Relaxed structures from a DFT study of Ni on Si's site at the Lomer edge dislocation in Si (Fd-3m)

They can include metastable forms and reference structures, such as a clean host or a free molecule. Learned potentials proposed many of the starting structures, and made any amorphous part.

The defect in the dipole's cell (NiSi559, charge +2), relaxed in r2SCAN:
560
Lattice="19.118 -19.3038 -1.9265 19.1181 19.3038 1.9234 0 0 15.3992" pbc="T T T"
Si 19.199 -17.251 -0.002
Si 21.211 -15.867 -0.004
Si 17.379 -15.843 -0.004
Si 15.898 -11.676 -0.002
Si 19.63 -11.736 -0.004
Si 23.468 -11.729 -0.003
Si 12.132 -11.551 0
Si 25.448 -10.365 -0.002
Si 14.053 -10.282 -0.002
Si 17.785 -10.312 -0.004
Si 21.551 -10.339 -0.003
Si 8.276 -6.476 -0.001
Si 12.122 -6.465 -0.002
Si 15.839 -6.285 -0.003
Si 19.539 -6.178 -0.002
Si 23.405 -6.16 -0.002
Si 27.362 -6.045 -0.002
Si 31.277 -6.036 -0.002
Si 10.194 -5.236 -0.002
Si 6.491 -5.021 -0.001
Si 13.903 -5.011 -0.003
Si 17.595 -4.787 -0.002
Si 21.405 -4.793 -0.002
Si 25.311 -4.752 -0.002
Si 33.338 -4.74 -0.001
Si 29.32 -4.575 -0.002
Si 9.01 -1.239 -0.002
Si 11.391 -1.238 -0.001
Si 5.418 -0.763 0
Si 1.546 -0.707 0.001
Si 14.985 -0.739 -0.002
Si 22.695 -0.726 0
Si 35.904 -0.666 -0.001
Si 26.686 -0.567 -0.002
Si 18.962 -0.459 0.001
Si 31.961 -0.547 -0.002
Si 20.185 1.999 1.744
Si 18.842 -18.593 1.922
Si 17.58 -14.487 1.922
Si 21.396 -14.495 1.921
Si 19.529 -13.105 1.921
Si 23.394 -13.131 1.922
Si 15.821 -12.989 1.922
Si 10.198 -9.012 1.924
Si 14.061 -8.995 1.923
Si 17.789 -8.973 1.92
Si 21.553 -8.947 1.922
Si 25.451 -8.931 1.923
Si 29.314 -8.927 1.925
Si 8.256 -7.752 1.924
Si 12.127 -7.74 1.922
Si 15.904 -7.603 1.919
Si 23.473 -7.563 1.922
Si 19.632 -7.549 1.921
Si 27.382 -7.486 1.925
Si 10.2 -3.992 1.924
Si 6.593 -3.721 1.925
Si 13.818 -3.706 1.919
Si 17.429 -3.382 1.885
Si 21.247 -3.411 1.917
Si 25.201 -3.37 1.933
Si 33.466 -3.343 1.924
Si 29.322 -3.116 1.926
Si 8.512 -2.473 1.922
Si 11.888 -2.473 1.923
Si 4.991 -2.094 1.925
Si 15.41 -2.074 1.916
Si 19.265 -1.964 1.885
Si 23.129 -2.049 1.902
Si 35.567 -2.019 1.923
Si 27.082 -1.908 1.924
Si 31.569 -1.897 1.923
Si 7.938 1.9 1.923
Si 12.432 1.904 1.924
Si 3.94 2.023 1.924
Si 16.41 2.051 1.924
Si 24.099 2.054 1.894
Si 34.515 2.097 1.922
Si 27.616 2.469 1.919
Si 30.996 2.477 1.925
Si 10.186 3.118 1.924
Si 6.042 3.347 1.923
Si 14.316 3.36 1.928
Si 22.073 3.358 1.856
Si 18.254 3.459 1.914
Si 25.681 3.698 1.918
Si 32.914 3.725 1.923
Si 29.302 3.99 1.922
Si 8.255 7.487 1.924
Si 12.125 7.489 1.925
Si 16.025 7.58 1.927
Si 19.873 7.558 1.922
Si 23.603 7.609 1.923
Si 27.378 7.74 1.923
Si 10.192 8.93 1.925
Si 14.05 8.942 1.926
Si 17.951 8.955 1.925
Si 21.718 8.979 1.924
Si 25.447 8.999 1.924
Si 29.307 9.011 1.922
Si 23.685 12.992 1.925
Si 16.112 13.137 1.925
Si 19.977 13.109 1.926
Si 18.111 14.5 1.926
Si 21.926 14.491 1.925
Si 19.199 -17.251 3.848
Si 21.211 -15.866 3.846
Si 17.379 -15.843 3.846
Si 15.898 -11.675 3.847
Si 19.629 -11.736 3.846
Si 23.468 -11.728 3.847
Si 12.13 -11.552 3.849
Si 25.448 -10.365 3.848
Si 14.052 -10.282 3.846
Si 17.785 -10.31 3.845
Si 21.551 -10.339 3.847
Si 12.124 -6.464 3.846
Si 15.85 -6.27 3.831
Si 19.536 -6.175 3.841
Si 23.403 -6.16 3.847
Si 31.277 -6.036 3.85
Si 10.193 -5.239 3.848
Si 6.491 -5.023 3.849
Si 13.905 -5.009 3.843
Si 17.607 -4.762 3.822
Si 21.404 -4.792 3.841
Si 33.338 -4.741 3.849
Si 29.319 -4.575 3.85
Si 9.006 -1.24 3.847
Si 11.387 -1.24 3.848
Si 5.418 -0.762 3.85
Si 14.974 -0.751 3.845
Si 18.844 -0.693 3.842
Si 22.726 -0.684 3.809
Si 35.904 -0.666 3.849
Si 26.668 -0.553 3.844
Si 31.959 -0.546 3.848
Si 7.547 0.55 3.848
Si 12.838 0.554 3.847
Si 3.603 0.67 3.848
Si 16.777 0.687 3.839
Si 20.659 0.71 3.757
Si 24.53 0.754 3.839
Si 34.088 0.766 3.847
Si 28.118 1.242 3.847
Si 30.498 1.243 3.848
Si 10.188 4.578 3.849
Si 6.168 4.745 3.848
Si 18.092 4.813 3.85
Si 21.89 4.751 3.811
Si 25.598 5.004 3.841
Si 33.015 5.024 3.848
Si 29.309 5.236 3.847
Si 8.229 6.041 3.849
Si 16.096 6.175 3.85
Si 19.97 6.179 3.84
Si 23.651 6.262 3.823
Si 27.378 6.462 3.845
Si 31.227 6.477 3.847
Si 21.721 10.315 3.85
Si 25.453 10.283 3.849
Si 23.609 11.678 3.849
Si 20.309 17.255 3.848
Si 8.275 -6.481 3.852
Si 27.362 -6.045 3.855
Si 25.309 -4.753 3.856
Si 1.546 -0.707 3.851
Si 14.203 4.751 3.853
Si 12.147 6.044 3.852
Si 17.954 10.345 3.85
Si 14.055 10.373 3.852
Si 16.037 11.734 3.85
Si 19.877 11.74 3.851
Si 12.131 11.823 3.851
Si 22.127 15.846 3.851
Si 18.296 15.87 3.851
Si 20.303 2.046 5.737
Si 18.842 -18.593 5.772
Si 17.58 -14.486 5.772
Si 21.396 -14.495 5.771
Si 19.529 -13.103 5.771
Si 23.394 -13.131 5.772
Si 15.822 -12.987 5.772
Si 10.197 -9.014 5.773
Si 14.064 -8.989 5.767
Si 17.788 -8.97 5.769
Si 21.551 -8.945 5.771
Si 25.449 -8.93 5.773
Si 29.313 -8.927 5.776
Si 8.247 -7.764 5.772
Si 12.126 -7.74 5.771
Si 15.909 -7.592 5.761
Si 23.471 -7.562 5.772
Si 19.63 -7.545 5.769
Si 27.38 -7.486 5.777
Si 10.197 -3.992 5.772
Si 6.591 -3.721 5.774
Si 13.809 -3.712 5.771
Si 17.393 -3.438 5.767
Si 21.218 -3.427 5.769
Si 25.164 -3.341 5.769
Si 33.462 -3.342 5.774
Si 29.312 -3.112 5.773
Si 8.509 -2.473 5.771
Si 11.884 -2.474 5.772
Si 4.99 -2.094 5.774
Si 15.402 -2.083 5.769
Si 19.208 -2.037 5.771
Si 23.057 -2.01 5.761
Si 35.565 -2.018 5.773
Si 27.06 -1.895 5.772
Si 31.564 -1.895 5.773
Si 7.941 1.899 5.773
Si 12.443 1.9 5.773
Si 3.941 2.023 5.774
Si 16.443 2.027 5.771
Si 24.104 2.082 5.767
Si 34.516 2.097 5.772
Si 27.622 2.476 5.773
Si 30.996 2.475 5.774
Si 10.192 3.117 5.774
Si 6.043 3.347 5.773
Si 14.338 3.349 5.773
Si 18.289 3.435 5.765
Si 22.116 3.441 5.764
Si 25.696 3.713 5.773
Si 32.913 3.724 5.772
Si 29.308 3.995 5.774
Si 8.255 7.487 5.774
Si 12.126 7.488 5.776
Si 19.876 7.548 5.77
Si 16.031 7.571 5.776
Si 23.591 7.584 5.758
Si 27.376 7.737 5.771
Si 10.193 8.93 5.776
Si 14.054 8.937 5.776
Si 17.954 8.949 5.772
Si 21.719 8.972 5.771
Si 25.436 8.983 5.764
Si 29.304 9.01 5.77
Si 23.685 12.99 5.775
Si 16.113 13.136 5.776
Si 19.978 13.107 5.777
Si 18.111 14.499 5.776
Si 21.927 14.489 5.775
Si 19.199 -17.251 7.698
Si 21.211 -15.866 7.695
Si 17.38 -15.843 7.695
Si 15.898 -11.671 7.697
Si 19.628 -11.733 7.696
Si 23.467 -11.727 7.696
Si 12.136 -11.544 7.701
Si 25.447 -10.365 7.697
Si 14.058 -10.27 7.698
Si 17.784 -10.306 7.696
Si 21.55 -10.337 7.696
Si 8.273 -6.482 7.695
Si 12.12 -6.466 7.697
Si 15.835 -6.292 7.696
Si 19.532 -6.18 7.697
Si 23.398 -6.16 7.697
Si 27.35 -6.033 7.697
Si 31.273 -6.034 7.697
Si 10.191 -5.24 7.694
Si 6.49 -5.023 7.698
Si 13.902 -5.012 7.696
Si 17.586 -4.794 7.697
Si 21.399 -4.795 7.698
Si 25.289 -4.733 7.698
Si 33.336 -4.74 7.697
Si 29.313 -4.572 7.697
Si 9.006 -1.241 7.697
Si 11.387 -1.241 7.697
Si 5.417 -0.763 7.699
Si 14.974 -0.755 7.697
Si 1.546 -0.707 7.7
Si 18.844 -0.7 7.698
Si 22.72 -0.67 7.699
Si 35.903 -0.666 7.698
Si 26.664 -0.549 7.698
Si 31.958 -0.546 7.698
Si 7.547 0.549 7.698
Si 12.84 0.552 7.698
Si 3.603 0.67 7.697
Si 16.782 0.678 7.698
Si 20.658 0.708 7.698
Si 24.53 0.76 7.699
Si 34.088 0.766 7.696
Si 28.117 1.243 7.699
Si 30.498 1.244 7.699
Si 10.191 4.577 7.699
Si 6.169 4.745 7.698
Si 14.213 4.743 7.699
Si 18.109 4.799 7.698
Si 21.916 4.795 7.699
Si 25.603 5.011 7.7
Si 33.016 5.025 7.698
Si 29.314 5.239 7.701
Si 8.23 6.04 7.699
Si 12.153 6.039 7.699
Si 16.108 6.165 7.699
Si 19.974 6.185 7.699
Si 23.67 6.291 7.7
Si 27.384 6.466 7.699
Si 31.231 6.481 7.699
Si 17.956 10.34 7.7
Si 21.722 10.307 7.7
Si 25.443 10.264 7.698
Si 14.056 10.372 7.699
Si 16.039 11.731 7.7
Si 19.878 11.735 7.7
Si 23.608 11.673 7.698
Si 12.131 11.822 7.7
Si 22.126 15.846 7.7
Si 18.295 15.871 7.7
Si 20.307 17.255 7.698
Si 18.842 -18.593 9.621
Si 17.58 -14.486 9.621
Si 21.395 -14.495 9.62
Si 19.528 -13.103 9.62
Si 23.393 -13.131 9.621
Si 15.822 -12.987 9.62
Si 10.199 -9.011 9.625
Si 14.066 -8.988 9.629
Si 17.788 -8.97 9.623
Si 21.551 -8.945 9.623
Si 25.449 -8.93 9.622
Si 29.314 -8.928 9.618
Si 8.257 -7.752 9.622
Si 12.128 -7.739 9.623
Si 15.91 -7.591 9.632
Si 23.471 -7.562 9.623
Si 19.631 -7.545 9.625
Si 27.381 -7.486 9.618
Si 10.195 -3.994 9.621
Si 6.592 -3.722 9.623
Si 13.809 -3.712 9.622
Si 17.392 -3.438 9.627
Si 21.218 -3.427 9.627
Si 25.164 -3.341 9.626
Si 33.462 -3.342 9.623
Si 29.312 -3.113 9.622
Si 8.509 -2.473 9.621
Si 11.882 -2.475 9.622
Si 4.99 -2.094 9.623
Si 15.402 -2.083 9.625
Si 19.208 -2.036 9.627
Si 23.057 -2.01 9.636
Si 35.565 -2.019 9.622
Si 27.061 -1.896 9.624
Si 31.564 -1.896 9.622
Si 7.941 1.899 9.623
Si 12.444 1.9 9.623
Si 3.941 2.022 9.623
Si 16.443 2.027 9.625
Si 24.104 2.082 9.631
Si 34.516 2.097 9.622
Si 27.621 2.475 9.625
Si 30.996 2.475 9.625
Si 10.192 3.116 9.623
Si 6.043 3.346 9.622
Si 14.338 3.349 9.624
Si 18.289 3.435 9.631
Si 22.116 3.441 9.634
Si 25.695 3.713 9.627
Si 32.914 3.724 9.622
Si 29.308 3.994 9.625
Si 8.255 7.487 9.623
Si 12.127 7.486 9.622
Si 19.876 7.549 9.628
Si 16.031 7.571 9.621
Si 23.592 7.585 9.64
Si 27.377 7.738 9.627
Si 10.194 8.927 9.623
Si 14.054 8.937 9.622
Si 17.954 8.949 9.626
Si 21.719 8.972 9.629
Si 25.437 8.984 9.632
Si 29.306 9.012 9.623
Si 23.684 12.99 9.623
Si 16.111 13.136 9.624
Si 19.977 13.107 9.624
Si 18.11 14.499 9.624
Si 21.926 14.489 9.623
Si 20.303 2.046 9.659
Si 19.198 -17.251 11.547
Si 21.211 -15.866 11.545
Si 17.379 -15.843 11.545
Si 15.898 -11.675 11.547
Si 19.63 -11.736 11.546
Si 23.468 -11.728 11.546
Si 12.132 -11.551 11.55
Si 25.448 -10.365 11.546
Si 14.053 -10.281 11.548
Si 17.785 -10.31 11.546
Si 21.551 -10.339 11.546
Si 8.277 -6.476 11.548
Si 12.125 -6.464 11.549
Si 23.403 -6.16 11.548
Si 27.362 -6.045 11.54
Si 31.277 -6.037 11.545
Si 10.195 -5.236 11.547
Si 6.492 -5.021 11.549
Si 25.309 -4.753 11.54
Si 33.338 -4.74 11.547
Si 29.319 -4.576 11.545
Si 9.007 -1.241 11.547
Si 11.387 -1.241 11.547
Si 5.417 -0.763 11.549
Si 14.974 -0.751 11.55
Si 1.546 -0.707 11.55
Si 35.903 -0.667 11.548
Si 31.959 -0.546 11.548
Si 7.547 0.549 11.547
Si 12.838 0.554 11.549
Si 3.603 0.67 11.547
Si 34.088 0.766 11.546
Si 30.499 1.243 11.55
Si 10.188 4.577 11.548
Si 6.167 4.745 11.547
Si 14.203 4.75 11.545
Si 18.092 4.815 11.546
Si 33.016 5.026 11.546
Si 8.228 6.04 11.548
Si 12.147 6.043 11.546
Si 16.095 6.175 11.547
Si 31.229 6.48 11.546
Si 17.954 10.345 11.549
Si 25.453 10.283 11.548
Si 14.055 10.373 11.546
Si 16.037 11.734 11.548
Si 19.877 11.74 11.549
Si 23.609 11.678 11.548
Si 12.131 11.822 11.546
Si 22.126 15.846 11.549
Si 18.295 15.87 11.55
Si 20.307 17.255 11.547
Si 15.851 -6.27 11.562
Si 19.537 -6.174 11.553
Si 13.906 -5.008 11.55
Si 17.607 -4.761 11.572
Si 21.404 -4.792 11.555
Si 18.844 -0.692 11.555
Si 22.727 -0.683 11.588
Si 26.668 -0.554 11.553
Si 16.778 0.687 11.557
Si 20.66 0.711 11.639
Si 24.531 0.754 11.558
Si 28.118 1.242 11.55
Si 21.891 4.752 11.587
Si 25.598 5.005 11.559
Si 29.31 5.238 11.55
Si 19.97 6.179 11.558
Si 23.651 6.262 11.575
Si 27.379 6.462 11.551
Si 21.721 10.315 11.55
Si 18.843 -18.593 13.471
Si 17.581 -14.487 13.471
Si 21.396 -14.496 13.47
Si 19.529 -13.105 13.47
Si 23.393 -13.131 13.471
Si 15.822 -12.989 13.471
Si 10.198 -9.011 13.474
Si 14.061 -8.995 13.473
Si 17.789 -8.973 13.472
Si 21.553 -8.947 13.471
Si 25.45 -8.931 13.472
Si 29.314 -8.927 13.471
Si 8.256 -7.752 13.473
Si 12.127 -7.74 13.472
Si 15.904 -7.603 13.474
Si 23.473 -7.563 13.473
Si 19.632 -7.549 13.473
Si 27.381 -7.486 13.47
Si 10.202 -3.99 13.473
Si 6.594 -3.72 13.474
Si 13.818 -3.706 13.474
Si 17.43 -3.381 13.509
Si 21.247 -3.411 13.479
Si 25.201 -3.37 13.462
Si 33.465 -3.343 13.473
Si 29.322 -3.117 13.469
Si 8.513 -2.473 13.473
Si 11.889 -2.471 13.473
Si 4.991 -2.094 13.473
Si 15.411 -2.073 13.479
Si 19.266 -1.963 13.513
Si 23.129 -2.048 13.495
Si 35.566 -2.019 13.472
Si 27.082 -1.908 13.472
Si 31.569 -1.897 13.472
Si 7.938 1.899 13.473
Si 12.432 1.903 13.473
Si 3.94 2.022 13.472
Si 16.411 2.051 13.473
Si 24.099 2.055 13.503
Si 34.516 2.097 13.471
Si 27.617 2.47 13.478
Si 30.997 2.478 13.473
Si 10.186 3.117 13.473
Si 6.041 3.347 13.472
Si 14.316 3.359 13.47
Si 22.074 3.36 13.541
Si 18.254 3.461 13.482
Si 25.682 3.698 13.481
Si 32.915 3.725 13.47
Si 29.303 3.991 13.474
Si 8.254 7.487 13.473
Si 12.124 7.489 13.472
Si 16.025 7.58 13.47
Si 19.873 7.558 13.476
Si 23.603 7.609 13.476
Si 27.378 7.74 13.475
Si 10.191 8.93 13.472
Si 14.05 8.942 13.471
Si 17.951 8.955 13.474
Si 21.718 8.979 13.475
Si 25.447 8.999 13.472
Si 29.307 9.012 13.472
Si 23.685 12.993 13.474
Si 16.112 13.137 13.474
Si 19.977 13.109 13.475
Si 18.11 14.5 13.474
Si 21.927 14.491 13.474
Si 20.185 2.003 13.649
Si 7.547 0.549 15.398
Si 12.841 0.559 15.398
Si 3.603 0.67 15.397
Si 16.781 0.718 15.398
Ni 20.816 0.697 15.395
Si 24.531 0.685 15.398
Si 34.089 0.765 15.396
Si 28.126 1.233 15.398
Si 30.504 1.246 15.398
Si 10.186 4.578 15.398
Si 6.167 4.745 15.397
Si 14.2 4.753 15.398
Si 18.075 4.834 15.398
Si 21.918 4.806 15.399
Si 25.602 5.009 15.399
Si 33.017 5.024 15.397
Si 29.312 5.237 15.399
Si 8.227 6.041 15.398
Si 12.144 6.045 15.398
Si 16.086 6.188 15.398
Si 19.965 6.188 15.398
Si 23.674 6.296 15.399
Si 27.383 6.464 15.398
Si 31.23 6.477 15.397
Si 17.953 10.346 15.399
Si 21.721 10.317 15.4
Si 25.453 10.284 15.398
Si 14.055 10.373 15.398
Si 16.037 11.735 15.399
Si 19.876 11.742 15.4
Si 23.609 11.679 15.398
Si 12.131 11.823 15.398
Si 22.127 15.847 15.4
Si 18.296 15.871 15.4
Si 20.308 17.255 15.397
